Relaxed structures from a DFT study of an O vacancy near the interface of amorphous SiO2 on amorphous InGaZnO4

They can include metastable forms and reference structures, such as a clean host or a free molecule. Learned potentials proposed many of the starting structures, and made any amorphous part.

A reaction's end (Ga20HIn20O149Si35Zn20, charge +1), relaxed in r2SCAN:
245
Lattice="11 0 0 0 11 0 0 0 26.3236" pbc="T T T"
Si 9.309 10.062 0.111
O 7.635 9.915 0.201
O 6.785 1.895 0.339
O 1.526 7.603 0.385
O 9.766 0.524 0.475
O 4.68 3.704 0.541
Zn 8.867 2.15 0.605
Zn 0.44 5.863 0.648
Ga 6.313 0.174 0.698
O 2.096 10.466 0.707
O 2.182 2.558 0.762
In 5.335 5.764 0.841
O 9.532 6.128 1.039
O 6.533 7.461 1.132
O 10.033 9.016 1.192
Ga 0.955 9.113 1.481
In 8.455 7.578 1.938
Zn 2.949 3.908 2.042
In 1.92 1.049 2.204
O 9.034 3.224 2.197
O 1.008 4.802 2.276
O 6.208 10.949 2.484
O 4.272 5.356 2.631
Ga 10.66 3.617 2.905
O 2.153 8.203 2.938
O 0.754 10.349 2.992
O 5.982 2.86 3.18
Zn 5.112 9.492 3.17
O 3.522 10.719 3.204
H 1.387 7.706 3.316
O 0.454 2.036 3.363
O 3.137 2.444 3.449
Zn 7.833 2.514 3.496
Zn 3.607 6.885 3.709
O 8.044 8.564 3.705
Ga 5.57 4.539 3.78
In 4.977 1.206 3.947
O 7.037 5.635 3.928
Zn 7.5 10.346 4.046
Zn 0.604 5.85 4.171
Ga 2.164 9.884 4.17
O 5.057 7.973 4.265
O 8.533 0.905 4.359
O 10.298 4.408 4.601
In 10.054 7.954 4.564
In 10.629 0.594 4.652
O 2.38 6.072 4.925
Zn 6.848 7.391 4.962
O 5.822 10.573 5.034
Ga 2.563 2.182 5.22
O 1.784 0.497 5.355
O 4.765 4.561 5.438
In 8.368 4.96 5.463
O 10.665 9.697 5.545
O 7.288 3.152 5.609
O 2.69 8.961 5.664
O 4.29 1.863 5.905
O 8.633 6.979 5.887
Zn 4.861 9.144 6.046
O 0.224 6.907 6.187
O 1.876 3.544 6.278
Ga 3.17 4.967 6.294
O 10.225 1.8 6.382
In 8.086 1.38 6.503
Zn 10.874 3.635 6.461
Ga 1.903 7.508 6.543
Ga 5.636 3.482 6.736
O 6.197 7.901 6.949
O 8.194 10.401 7.098
In 2.011 10.453 7.271
O 9.434 4.767 7.351
O 3.064 6.38 7.445
Zn 10.06 9.745 7.403
O 6.163 1.767 7.619
Ga 9.991 6.638 7.556
O 4.211 10.12 7.627
Ga 4.505 0.94 7.668
O 6.602 4.895 7.652
Ga 7.519 8.851 7.832
O 4.018 3.873 7.896
O 2.718 1.268 8.124
O 1.593 8.584 8.159
O 9.211 8.159 8.304
Zn 5.67 6.588 8.395
O 0.271 10.89 8.401
Zn 10.411 1.601 8.458
O 8.529 2.217 8.502
Ga 2.397 3.026 8.456
Ga 7.961 4.036 8.643
O 0.551 3.249 8.742
O 0.357 6.154 8.828
In 2.292 6.946 9.417
Ga 6.747 1.477 9.469
O 4.354 7.628 9.506
O 6.854 9.241 9.519
O 4.974 0.736 9.699
Ga 10.773 4.666 9.697
In 4.747 9.611 9.787
O 6.607 3.313 9.925
Zn 4.818 4.096 9.851
O 8.941 4.896 9.97
Zn 0.884 9.631 9.979
O 3.107 3.023 10.241
O 6.305 6.152 10.424
O 3.503 5.539 10.58
O 2.815 10.129 10.741
O 10.309 10.39 10.845
O 7.652 0.719 10.865
In 8.368 9.649 10.892
In 3.129 1.128 11.022
O 1.377 8.008 11.079
Ga 7.933 5.867 11.242
O 0.548 4.97 11.347
Ga 4.785 6.737 11.328
O 9.773 2.535 11.422
Zn 2.37 4.263 11.545
O 8.971 7.327 11.657
In 7.744 2.67 11.843
Ga 10.581 0.921 11.865
O 1.274 1.639 11.992
O 4.766 8.529 12.022
O 5.701 2.514 12.342
In 0.139 6.917 12.355
Zn 10.574 3.849 12.634
O 7.594 4.658 12.592
In 2.691 8.947 12.73
O 7.575 9.493 12.811
O 3.601 1.117 13.085
O 4.576 5.749 13.075
O 9.917 0.066 13.421
O 2.19 6.882 13.379
Si 5.113 1.549 13.542
O 2.472 4.185 13.471
Ga 5.756 9.215 13.524
O 10.223 5.517 13.645
Zn 8.513 7.922 13.552
O 5.936 0.147 13.66
O 10.409 8.406 13.695
O 1.366 10.185 13.746
Zn 7.91 0.21 13.751
In 5.954 4.241 13.912
Si 3.123 5.648 13.899
In 1.907 2.061 14.023
O 8.215 2.117 14.014
O 10.853 2.697 14.155
Si 10.837 9.901 14.15
O 6.643 7.77 14.384
O 4.074 9.224 14.5
O 5.104 2.551 14.783
Si 9.459 2.568 14.988
Si 9.752 5.478 15.195
O 8.65 6.675 15.41
O 9.082 4.05 15.539
O 6.354 5.324 15.545
O 3.429 5.677 15.485
Si 6.997 6.758 15.621
O 10.381 10.044 15.713
O 2.096 2.058 15.999
O 0.035 5.714 16.131
Si 4.048 9.705 16.071
O 9.713 1.565 16.224
O 5.386 10.59 16.264
O 7.901 10.768 16.448
O 2.745 10.553 16.484
Si 9.505 0.02 16.655
O 4.399 3.757 17.047
Si 3.597 5.135 17.011
O 6.639 7.448 17.033
Si 2.474 1.026 17.15
O 4.196 8.474 17.093
Si 6.516 0.192 17.226
O 6.322 1.792 17.358
O 2.096 4.966 17.621
Si 0.583 5.532 17.63
Si 4.981 2.543 17.913
Si 5.249 7.525 17.87
O 3.803 1.435 18.006
O 4.459 6.127 17.968
O 1.276 0.935 18.233
O 9.921 10.774 18.186
O 0.575 7.015 18.29
O 10.595 4.562 18.481
O 6.474 10.554 18.716
Si 10.918 0.721 19.052
O 10.072 2.083 19.287
O 5.728 8.1 19.318
O 5.406 3.12 19.377
O 2.615 8.13 19.608
Si 1.174 7.393 19.728
Si 10.36 3.592 19.751
Si 5.879 9.625 19.89
O 4.36 9.995 20.338
O 3.163 4.012 20.383
O 0.263 0.041 20.47
O 0.185 8.398 20.521
Si 4.746 3.873 20.625
O 1.381 6.033 20.57
O 0.69 3.51 20.654
O 9.16 4.149 20.716
O 5.284 5.392 20.842
Si 3.347 8.856 20.865
Si 1.817 4.565 21.052
O 6.754 9.78 21.238
Si 0.62 9.738 21.336
O 2.195 9.611 21.713
O 4.071 7.689 21.751
O 5.018 3.034 21.981
Si 5.04 6.431 22.053
Si 8.866 3.983 22.296
O 6.506 6.976 22.422
O 7.602 3.018 22.533
O 1.976 4.66 22.654
O 10.847 9.83 22.736
O 6.094 0.84 22.848
Si 6.763 10.368 22.764
O 8.93 8.035 22.866
Si 6.148 2.439 22.959
O 10.209 3.474 23.04
O 8.546 5.41 23.066
O 8.338 10.594 23.13
Si 7.869 6.89 23.238
O 4.406 5.586 23.32
Si 9.455 9.475 23.422
Si 2.941 5.097 23.849
O 6.07 9.38 23.821
O 5.796 2.905 24.476
Si 10.602 3.491 24.614
O 2.328 6.422 24.584
O 2.978 3.796 24.836
O 7.582 6.952 24.849
O 0.772 2.406 24.866
O 2.876 9.151 24.983
O 9.734 9.421 25.014
O 3.031 1.006 25.135
O 10.922 4.982 25.235
O 9.175 3.202 25.365
Si 2.284 2.45 25.455
Si 2.742 7.623 25.577
In 6.147 8.453 25.607
In 8.725 5.304 25.663
Si 3.216 10.526 25.81
Si 5.991 3.209 26.048
O 4.264 7.275 26.106
O 6.893 4.567 26.293
O 4.785 10.352 26.318

A reaction's end (Ga20HIn20O149Si35Zn20, charge +1), relaxed in r2SCAN:
245
Lattice="11 0 0 0 11 0 0 0 26.3236" pbc="T T T"
Si 9.291 10.029 0.138
O 4.727 10.299 0.116
O 7.62 9.916 0.226
O 6.794 1.855 0.317
O 9.77 0.479 0.531
O 4.717 3.69 0.541
O 1.933 7.151 0.489
Zn 8.874 2.117 0.637
Zn 0.474 5.64 0.634
Ga 6.273 0.155 0.718
O 2.177 2.587 0.779
O 1.981 10.458 0.768
In 5.436 5.715 0.862
O 9.609 6.07 1.024
O 6.682 7.359 1.13
O 10.03 8.968 1.208
H 2.187 7.484 1.407
Ga 0.787 9.277 1.739
Zn 2.97 3.948 2.06
In 8.52 7.388 2.138
O 9.05 3.208 2.221
In 1.918 1.124 2.265
O 1.018 4.801 2.331
O 6.191 0.02 2.512
O 4.252 5.431 2.607
O 2.035 8.281 2.784
Ga 10.64 3.653 2.982
O 0.681 10.504 3.127
O 5.97 2.949 3.194
Zn 5.086 9.564 3.191
O 3.482 10.797 3.213
O 0.496 2.126 3.484
O 3.152 2.513 3.472
Zn 7.812 2.57 3.532
Zn 3.454 7.003 3.633
O 7.934 8.615 3.744
Ga 5.542 4.631 3.789
O 7.039 5.711 3.907
In 4.966 1.282 3.963
Zn 0.583 5.991 4.084
Ga 2.161 9.843 4.125
Zn 7.475 10.412 4.077
O 4.965 8.012 4.227
O 8.521 0.959 4.399
O 10.258 4.524 4.614
In 9.958 8.036 4.632
In 10.627 0.658 4.741
O 2.329 6.133 4.902
Zn 6.765 7.456 4.973
O 5.767 10.622 5.043
Ga 2.532 2.228 5.234
O 1.789 0.538 5.39
O 4.757 4.657 5.449
In 8.325 5.029 5.505
O 7.262 3.212 5.618
O 2.658 8.983 5.649
O 10.623 9.748 5.617
O 4.281 1.95 5.92
O 8.56 7.042 5.961
Zn 4.797 9.183 6.038
O 0.164 6.965 6.177
O 1.861 3.604 6.284
Ga 3.134 5.036 6.26
O 10.204 1.892 6.418
In 8.066 1.441 6.53
Zn 10.863 3.73 6.454
Ga 1.844 7.556 6.538
Ga 5.595 3.529 6.741
O 6.139 7.951 6.939
O 8.155 10.454 7.12
In 1.979 10.508 7.275
O 9.414 4.821 7.375
O 2.997 6.422 7.434
Zn 10.022 9.814 7.476
O 6.144 1.811 7.631
Ga 9.948 6.7 7.574
O 4.171 10.165 7.623
Ga 4.486 0.982 7.671
O 6.589 4.938 7.656
Ga 7.479 8.888 7.817
O 4.007 3.939 7.906
O 2.705 1.324 8.134
O 1.56 8.636 8.158
O 9.17 8.217 8.344
Zn 5.655 6.617 8.395
O 0.255 10.961 8.43
Zn 10.404 1.677 8.482
O 8.51 2.26 8.522
Ga 2.392 3.084 8.457
O 0.549 3.315 8.748
Ga 7.936 4.072 8.659
O 0.318 6.224 8.839
In 2.272 6.985 9.412
Ga 6.725 1.506 9.48
O 4.335 7.649 9.492
O 6.817 9.256 9.512
O 4.957 0.76 9.699
Ga 10.752 4.722 9.695
In 4.72 9.635 9.774
O 6.586 3.343 9.937
Zn 4.803 4.132 9.856
O 8.922 4.915 9.99
Zn 0.875 9.658 9.988
O 3.1 3.055 10.247
O 6.285 6.172 10.432
O 3.475 5.574 10.581
O 2.8 10.149 10.732
O 7.639 0.732 10.863
In 8.348 9.65 10.87
O 10.29 10.386 10.854
In 3.111 1.152 11.007
O 1.369 8.027 11.089
O 0.532 4.99 11.347
Ga 7.91 5.883 11.259
Ga 4.764 6.754 11.329
O 9.765 2.539 11.425
Zn 2.355 4.288 11.547
O 8.96 7.336 11.66
In 7.74 2.685 11.848
Ga 10.568 0.922 11.864
O 1.259 1.645 11.989
O 4.748 8.541 12.019
O 5.7 2.512 12.348
In 0.129 6.925 12.36
Zn 10.578 3.848 12.637
O 7.576 4.668 12.603
In 2.682 8.954 12.729
O 7.559 9.501 12.795
O 3.591 1.115 13.071
O 4.558 5.752 13.072
O 9.909 0.07 13.425
O 2.177 6.888 13.389
Si 5.099 1.546 13.54
O 2.453 4.189 13.473
Zn 8.507 7.938 13.548
Ga 5.748 9.215 13.521
O 5.922 0.146 13.673
Zn 7.9 0.217 13.725
O 10.22 5.514 13.65
O 10.403 8.412 13.697
O 1.36 10.196 13.74
In 5.931 4.241 13.91
Si 3.108 5.651 13.902
In 1.9 2.054 14.022
O 8.208 2.117 14.019
Si 10.834 9.906 14.148
O 10.847 2.691 14.161
O 6.646 7.768 14.373
O 4.071 9.205 14.501
O 5.074 2.551 14.779
Si 9.453 2.559 14.996
Si 9.748 5.473 15.199
O 8.647 6.67 15.413
O 9.082 4.043 15.549
O 6.346 5.323 15.54
O 3.427 5.669 15.486
Si 6.995 6.755 15.612
O 10.394 10.042 15.713
O 2.081 2.036 16.001
O 0.031 5.713 16.139
Si 4.048 9.677 16.073
O 9.7 1.552 16.233
O 5.398 10.541 16.275
O 2.75 10.534 16.476
O 7.911 10.73 16.471
Si 9.511 0.002 16.662
O 4.4 3.739 17.038
Si 3.601 5.12 17.008
O 6.633 7.448 17.022
Si 2.479 1.004 17.145
O 4.176 8.445 17.1
Si 6.522 0.159 17.232
O 6.328 1.763 17.328
O 2.1 4.952 17.619
Si 0.583 5.505 17.631
Si 4.993 2.52 17.887
Si 5.247 7.506 17.866
O 3.814 1.415 17.99
O 4.469 6.102 17.969
O 1.3 0.898 18.248
O 9.945 10.73 18.185
O 0.563 6.973 18.327
O 10.608 4.507 18.464
O 6.467 10.546 18.735
Si 10.943 0.665 19.061
O 10.088 2.022 19.291
O 5.438 3.088 19.348
O 5.734 8.077 19.314
O 2.619 8.073 19.636
Si 10.386 3.533 19.733
Si 1.173 7.344 19.761
Si 5.881 9.598 19.898
O 3.204 4.013 20.346
O 4.36 9.95 20.355
O 0.293 10.984 20.479
O 0.73 3.448 20.618
Si 4.784 3.846 20.594
O 1.378 5.984 20.604
O 0.195 8.35 20.567
O 9.191 4.087 20.702
O 5.354 5.354 20.814
Si 3.365 8.798 20.885
Si 1.844 4.509 21.031
O 6.755 9.731 21.25
Si 0.645 9.694 21.368
O 2.217 9.546 21.749
O 4.109 7.631 21.759
O 5.035 2.991 21.946
Si 5.09 6.374 22.037
Si 8.894 3.93 22.278
O 6.545 6.932 22.434
O 7.609 3 22.538
O 2.01 4.547 22.635
O 6.112 0.807 22.831
O 8.966 8.02 22.842
O 10.882 9.812 22.775
Si 6.786 10.338 22.768
Si 6.155 2.406 22.942
O 10.222 3.389 23.032
O 8.62 5.377 23.017
O 8.366 10.577 23.106
Si 7.935 6.845 23.205
O 4.456 5.48 23.269
Si 9.473 9.456 23.427
Si 2.991 5.009 23.805
O 6.118 9.371 23.863
O 5.782 2.86 24.458
O 2.412 6.393 24.475
Si 10.63 3.417 24.599
O 3.001 3.74 24.836
O 7.682 6.897 24.82
O 0.798 2.336 24.864
O 9.694 9.392 25.03
O 2.85 9.064 25.115
O 3.024 0.941 25.218
O 10.982 4.917 25.189
O 9.22 3.155 25.387
Si 2.298 2.406 25.478
Si 2.955 7.489 25.508
In 6.322 8.387 25.615
In 8.773 5.263 25.663
O 4.492 7.177 25.935
Si 3.166 10.466 25.928
Si 6.007 3.171 26.025
O 6.938 4.51 26.249

A reaction's end (Ga20HIn20O149Si35Zn20, charge +1), relaxed in r2SCAN:
245
Lattice="11 0 0 0 11 0 0 0 26.3236" pbc="T T T"
O 4.802 10.315 0.004
Si 9.363 10.041 0.15
O 6.803 1.856 0.338
O 7.681 9.853 0.261
O 1.544 7.558 0.374
O 9.785 0.511 0.52
O 4.689 3.654 0.549
Zn 8.877 2.131 0.63
Zn 0.43 5.885 0.625
Ga 6.34 0.133 0.701
O 2.154 2.57 0.788
In 5.306 5.724 0.822
O 2.109 10.439 0.751
O 9.512 6.134 1.054
O 6.477 7.444 1.127
O 10.083 8.985 1.223
Ga 1.037 9.02 1.595
In 8.414 7.642 1.832
Zn 2.904 3.914 2.067
In 1.892 1.047 2.226
O 9.01 3.23 2.209
O 0.982 4.842 2.274
O 6.185 10.925 2.484
O 4.217 5.371 2.613
Ga 10.628 3.662 2.912
O 2.088 8.247 2.972
O 0.701 10.402 3.03
Zn 5.026 9.494 3.139
O 5.958 2.864 3.186
O 3.496 10.761 3.23
O 0.453 2.105 3.379
H 10.599 7.15 3.375
O 3.125 2.471 3.466
Zn 7.808 2.516 3.51
Zn 3.453 6.973 3.57
O 8.083 8.571 3.652
Ga 5.512 4.55 3.76
O 6.997 5.623 3.909
In 4.952 1.212 3.956
Zn 7.455 10.351 4.008
Zn 0.669 5.926 4.069
Ga 2.139 9.793 4.116
O 4.997 7.967 4.223
O 8.527 0.889 4.353
In 10.644 0.635 4.642
O 10.283 4.521 4.573
In 9.873 8.11 4.778
O 2.363 6.12 4.939
Zn 6.744 7.367 4.908
O 5.81 10.576 5.039
Ga 2.551 2.196 5.231
O 1.769 0.528 5.369
O 4.749 4.579 5.435
In 8.326 4.967 5.452
O 7.278 3.145 5.6
O 10.672 9.77 5.623
O 2.682 8.995 5.686
O 4.29 1.891 5.919
O 8.502 6.995 5.881
Zn 4.819 9.153 6.031
O 0.157 6.982 6.129
O 1.869 3.571 6.286
Ga 3.159 4.998 6.279
O 10.208 1.852 6.36
Zn 10.869 3.683 6.39
In 8.079 1.375 6.493
Ga 1.876 7.524 6.509
Ga 5.614 3.477 6.722
O 6.146 7.912 6.942
O 8.191 10.392 7.098
O 9.434 4.795 7.317
In 1.997 10.476 7.252
O 3.016 6.397 7.442
Zn 10.051 9.793 7.506
O 6.163 1.765 7.621
O 6.602 4.896 7.627
Ga 10.01 6.629 7.578
O 4.2 10.132 7.634
Ga 4.499 0.947 7.674
Ga 7.493 8.84 7.809
O 4.02 3.901 7.898
O 2.719 1.286 8.137
O 1.545 8.601 8.145
O 9.196 8.148 8.272
Zn 10.419 1.655 8.43
Zn 5.659 6.588 8.383
O 0.282 10.946 8.422
O 8.527 2.233 8.487
Ga 2.4 3.049 8.45
Ga 7.951 4.042 8.629
O 0.559 3.268 8.755
O 0.363 6.15 8.813
In 2.287 6.975 9.405
Ga 6.743 1.487 9.466
O 4.349 7.638 9.496
O 6.855 9.237 9.507
O 4.975 0.743 9.706
Ga 10.772 4.67 9.704
Zn 4.816 4.11 9.848
In 4.747 9.62 9.776
O 6.607 3.324 9.919
O 8.938 4.919 9.942
Zn 0.896 9.653 9.986
O 3.111 3.04 10.241
O 6.292 6.15 10.412
O 3.489 5.558 10.574
O 2.814 10.135 10.737
O 10.301 10.385 10.841
O 7.656 0.727 10.855
In 8.357 9.654 10.89
In 3.123 1.139 11.006
O 1.373 8.016 11.076
Ga 7.925 5.873 11.229
O 0.54 4.984 11.349
Ga 4.776 6.744 11.321
O 9.773 2.551 11.416
Zn 2.368 4.277 11.541
O 8.963 7.332 11.649
Ga 10.573 0.927 11.849
In 7.745 2.676 11.84
O 1.267 1.64 11.983
O 4.763 8.533 12.018
O 5.704 2.518 12.337
In 0.138 6.927 12.358
Zn 10.575 3.857 12.64
O 7.594 4.667 12.582
In 2.691 8.954 12.729
O 7.57 9.5 12.81
O 3.599 1.122 13.071
O 4.569 5.75 13.068
O 9.913 0.076 13.411
O 2.188 6.889 13.381
Si 5.108 1.554 13.535
O 2.461 4.191 13.467
Zn 8.508 7.924 13.546
Ga 5.752 9.219 13.523
O 5.931 0.152 13.661
O 10.226 5.526 13.65
O 10.403 8.417 13.688
O 1.363 10.193 13.739
Zn 7.906 0.217 13.752
In 5.951 4.246 13.902
Si 3.118 5.651 13.897
In 1.904 2.058 14.015
O 8.214 2.124 14.011
Si 10.833 9.911 14.141
O 10.852 2.7 14.156
O 6.639 7.77 14.376
O 4.072 9.225 14.5
O 5.096 2.558 14.774
Si 9.457 2.572 14.988
Si 9.751 5.484 15.199
O 8.647 6.681 15.408
O 9.081 4.055 15.539
O 6.355 5.325 15.537
O 3.43 5.673 15.482
Si 6.993 6.76 15.615
O 10.382 10.054 15.704
O 2.098 2.055 15.993
O 0.029 5.72 16.143
Si 4.045 9.701 16.073
O 9.707 1.569 16.225
O 5.388 10.578 16.268
O 7.902 10.764 16.448
O 2.745 10.552 16.485
Si 9.505 0.022 16.653
O 4.404 3.753 17.045
Si 3.597 5.129 17.008
O 6.632 7.449 17.026
Si 2.473 1.027 17.148
O 4.186 8.468 17.095
Si 6.517 0.184 17.229
O 6.321 1.785 17.355
O 2.096 4.953 17.616
Si 0.584 5.522 17.636
Si 4.984 2.54 17.912
Si 5.245 7.521 17.867
O 3.801 1.436 18.006
O 4.457 6.122 17.966
O 1.274 0.939 18.231
O 9.925 10.769 18.182
O 0.586 6.998 18.31
O 10.598 4.548 18.485
O 6.477 10.548 18.721
Si 10.921 0.711 19.055
O 10.069 2.07 19.299
O 5.731 8.091 19.315
O 5.417 3.116 19.374
O 2.627 8.111 19.626
Si 1.186 7.375 19.747
Si 10.365 3.579 19.758
Si 5.89 9.613 19.895
O 3.176 4.007 20.374
O 4.373 9.982 20.354
O 0.273 0.023 20.466
O 0.195 8.382 20.537
Si 4.758 3.867 20.625
O 1.389 6.017 20.594
O 0.702 3.49 20.65
O 9.173 4.143 20.729
O 5.299 5.385 20.85
Si 3.359 8.843 20.88
Si 1.828 4.542 21.055
O 6.775 9.754 21.238
Si 0.629 9.726 21.344
O 2.204 9.601 21.723
O 4.087 7.679 21.767
O 5.026 3.024 21.98
Si 5.052 6.417 22.067
Si 8.874 3.974 22.307
O 6.516 6.961 22.449
O 7.607 3.013 22.542
O 1.992 4.606 22.656
O 10.856 9.823 22.744
O 6.11 0.824 22.819
Si 6.781 10.353 22.761
O 8.944 8.024 22.899
Si 6.154 2.421 22.955
O 10.213 3.457 23.052
O 8.557 5.398 23.085
O 8.351 10.581 23.145
O 4.412 5.563 23.324
Si 7.881 6.878 23.264
Si 9.473 9.468 23.445
Si 2.941 5.084 23.849
O 6.083 9.377 23.826
O 5.796 2.861 24.479
O 2.312 6.429 24.531
Si 10.607 3.473 24.625
O 0.786 2.397 24.873
O 2.976 3.806 24.869
O 7.59 6.939 24.874
O 2.878 9.147 24.999
O 9.765 9.425 25.035
O 3.043 1.003 25.192
O 10.912 4.97 25.242
O 9.185 3.175 25.383
Si 2.289 2.45 25.486
Si 2.734 7.605 25.553
In 6.114 8.429 25.597
In 8.722 5.274 25.682
Si 3.216 10.509 25.851
Si 5.997 3.168 26.05
O 4.26 7.229 26.056
O 6.885 4.539 26.285

A reaction's end (Ga20HIn20O149Si35Zn20, charge +1), relaxed in r2SCAN:
245
Lattice="11 0 0 0 11 0 0 0 26.3236" pbc="T T T"
O 1.373 7.56 0.105
O 7.584 9.864 0.136
Si 9.256 9.946 0.199
O 6.845 1.867 0.318
O 4.693 3.593 0.514
O 9.71 0.395 0.623
Zn 8.916 2.08 0.629
Ga 6.325 0.16 0.67
Zn 0.346 5.723 0.685
In 5.188 5.684 0.713
O 2.203 10.649 0.713
O 2.115 2.695 0.799
O 9.439 6.041 1.091
O 6.369 7.381 1.094
O 9.78 8.829 1.313
Zn 2.871 3.921 2.141
In 8.192 7.328 2.06
In 1.857 1.029 2.166
O 9.016 3.193 2.213
O 0.944 4.876 2.356
Ga 0.261 8.653 2.518
O 6.189 10.947 2.46
O 4.209 5.367 2.585
Ga 10.613 3.629 2.948
O 2.043 8.21 2.968
Zn 5.062 9.497 3.137
O 5.965 2.895 3.184
O 0.646 10.394 3.156
O 3.519 10.76 3.232
O 0.454 2.072 3.379
O 3.11 2.455 3.468
Zn 7.805 2.498 3.512
Zn 3.444 6.971 3.558
Ga 5.542 4.596 3.727
O 7.903 8.529 3.73
O 7.045 5.695 3.846
In 4.949 1.232 3.942
Zn 7.463 10.366 3.985
Ga 2.208 9.795 4.091
Zn 0.677 5.846 4.245
O 4.959 7.977 4.236
O 8.525 0.89 4.387
O 10.261 4.5 4.597
In 10.651 0.626 4.716
In 9.888 8.09 4.711
O 2.417 6.103 4.953
Zn 6.721 7.404 4.995
O 5.817 10.604 5.035
Ga 2.546 2.198 5.236
O 1.773 0.534 5.396
O 4.803 4.625 5.421
In 8.317 4.975 5.475
O 7.286 3.161 5.591
O 2.672 9.008 5.686
O 10.544 9.774 5.715
O 4.295 1.92 5.914
O 8.564 6.985 5.915
Zn 4.811 9.188 6.023
O 0.194 6.937 6.093
O 1.875 3.59 6.282
Ga 3.204 5.002 6.299
O 10.204 1.857 6.403
In 8.073 1.383 6.509
Zn 10.873 3.678 6.477
Ga 1.894 7.532 6.516
Ga 5.622 3.485 6.708
O 6.156 7.933 6.949
O 9.428 4.798 7.34
In 1.979 10.485 7.266
O 8.142 10.475 7.303
O 3.039 6.413 7.453
Ga 9.985 6.655 7.535
O 6.156 1.793 7.615
O 6.604 4.914 7.623
Zn 10.018 9.816 7.581
O 4.196 10.143 7.635
Ga 4.497 0.959 7.67
O 4.021 3.918 7.887
Ga 7.479 8.856 7.869
O 2.718 1.302 8.133
O 1.537 8.604 8.135
O 9.179 8.147 8.301
Ga 2.397 3.063 8.444
Zn 5.64 6.598 8.391
Zn 10.398 1.656 8.485
O 8.517 2.254 8.505
O 0.289 10.961 8.479
Ga 7.939 4.06 8.647
O 0.55 3.293 8.74
O 0.35 6.179 8.786
In 2.273 6.987 9.407
Ga 6.749 1.494 9.454
O 4.337 7.648 9.506
O 6.827 9.171 9.576
O 4.974 0.752 9.697
Ga 10.759 4.708 9.684
In 4.736 9.631 9.787
O 6.595 3.329 9.925
Zn 4.812 4.124 9.861
O 8.928 4.928 9.96
Zn 0.885 9.669 10.015
O 3.102 3.052 10.235
O 6.271 6.132 10.422
O 3.471 5.568 10.578
O 2.808 10.145 10.745
O 7.637 0.723 10.854
In 8.338 9.661 10.924
O 10.284 10.38 10.879
In 3.112 1.151 11.004
O 1.362 8.024 11.081
Ga 7.908 5.875 11.244
O 0.524 4.996 11.337
Ga 4.762 6.752 11.325
O 9.758 2.539 11.427
Zn 2.349 4.285 11.54
O 8.945 7.332 11.673
Ga 10.564 0.925 11.88
In 7.731 2.664 11.85
O 1.257 1.649 11.988
O 4.755 8.537 12.028
O 5.691 2.519 12.343
In 0.126 6.933 12.364
Zn 10.562 3.86 12.63
O 7.587 4.659 12.592
In 2.686 8.957 12.736
O 7.57 9.51 12.853
O 3.584 1.122 13.07
O 4.559 5.75 13.07
O 9.907 0.08 13.446
O 2.179 6.891 13.384
Si 5.091 1.554 13.538
O 2.449 4.194 13.467
Ga 5.745 9.218 13.534
Zn 8.503 7.923 13.567
O 5.916 0.156 13.671
O 10.232 5.523 13.659
O 10.401 8.418 13.706
O 1.359 10.198 13.741
Zn 7.894 0.215 13.821
In 5.937 4.245 13.904
Si 3.109 5.652 13.899
In 1.898 2.065 14.026
O 8.205 2.127 14.031
O 10.845 2.705 14.153
Si 10.835 9.912 14.158
O 6.619 7.753 14.377
O 4.063 9.219 14.505
O 5.066 2.561 14.775
Si 9.457 2.576 14.997
Si 9.752 5.487 15.206
O 8.638 6.679 15.403
O 6.352 5.31 15.546
O 3.425 5.673 15.483
O 9.088 4.058 15.554
Si 6.984 6.749 15.616
O 10.407 10.053 15.728
O 2.065 2.037 16.009
Si 4.043 9.691 16.078
O 9.717 1.573 16.234
O 0.02 5.741 16.157
O 5.397 10.552 16.266
O 7.915 10.764 16.422
O 2.747 10.544 16.494
Si 9.518 0.026 16.66
O 4.395 3.75 17.043
Si 3.594 5.129 17.01
O 6.631 7.442 17.027
O 4.182 8.457 17.098
Si 6.527 0.174 17.213
Si 2.467 1.015 17.162
O 6.322 1.774 17.317
O 2.093 4.958 17.616
Si 0.583 5.532 17.647
Si 4.992 2.531 17.89
Si 5.245 7.516 17.871
O 3.807 1.43 17.999
O 4.457 6.117 17.971
O 9.914 10.774 18.195
O 1.285 0.909 18.267
O 0.593 7.005 18.331
O 10.601 4.551 18.493
O 6.502 10.548 18.708
Si 10.922 0.695 19.081
O 10.086 2.064 19.323
O 5.462 3.1 19.344
O 5.74 8.097 19.312
O 2.64 8.154 19.619
Si 10.376 3.58 19.766
Si 1.223 7.375 19.758
Si 5.923 9.617 19.891
O 3.201 3.925 20.326
O 4.414 9.999 20.37
O 0.248 10.986 20.493
Si 4.785 3.835 20.594
O 1.488 6.004 20.566
O 0.228 8.342 20.594
O 0.716 3.498 20.653
O 9.188 4.15 20.741
O 5.28 5.369 20.811
Si 3.385 8.865 20.88
Si 1.882 4.515 21.02
O 6.838 9.758 21.217
Si 0.642 9.706 21.383
O 4.119 7.684 21.739
O 2.228 9.614 21.734
O 5.076 2.997 21.946
Si 5.093 6.424 22.018
Si 8.89 3.958 22.316
O 6.582 6.944 22.335
O 7.65 2.962 22.537
O 2.085 4.576 22.617
O 6.147 0.786 22.826
O 10.88 9.793 22.796
Si 6.798 10.306 22.761
Si 6.186 2.386 22.937
O 9.001 7.969 22.937
O 10.239 3.47 23.06
O 8.539 5.362 23.122
O 8.355 10.502 23.233
O 4.488 5.592 23.309
Si 7.879 6.862 23.251
Si 9.504 9.411 23.509
O 6.048 9.29 23.748
Si 2.98 5.18 23.79
O 2.346 6.614 24.269
O 5.817 2.849 24.448
Si 10.646 3.501 24.628
O 7.532 6.933 24.847
O 0.865 2.477 24.852
O 2.965 4.019 24.938
O 2.851 9.29 24.957
O 9.813 9.334 25.111
O 3.165 1.187 25.153
O 10.912 5.024 25.223
O 9.25 3.173 25.42
Si 2.723 7.725 25.377
Si 2.355 2.587 25.506
In 8.687 5.273 25.648
In 6.085 8.455 25.587
Si 3.239 10.667 25.829
Si 6.016 3.15 26.019
O 4.141 7.266 26.04
H 0.644 8.103 26.072
O 6.858 4.547 26.246
O 4.838 10.363 26.226
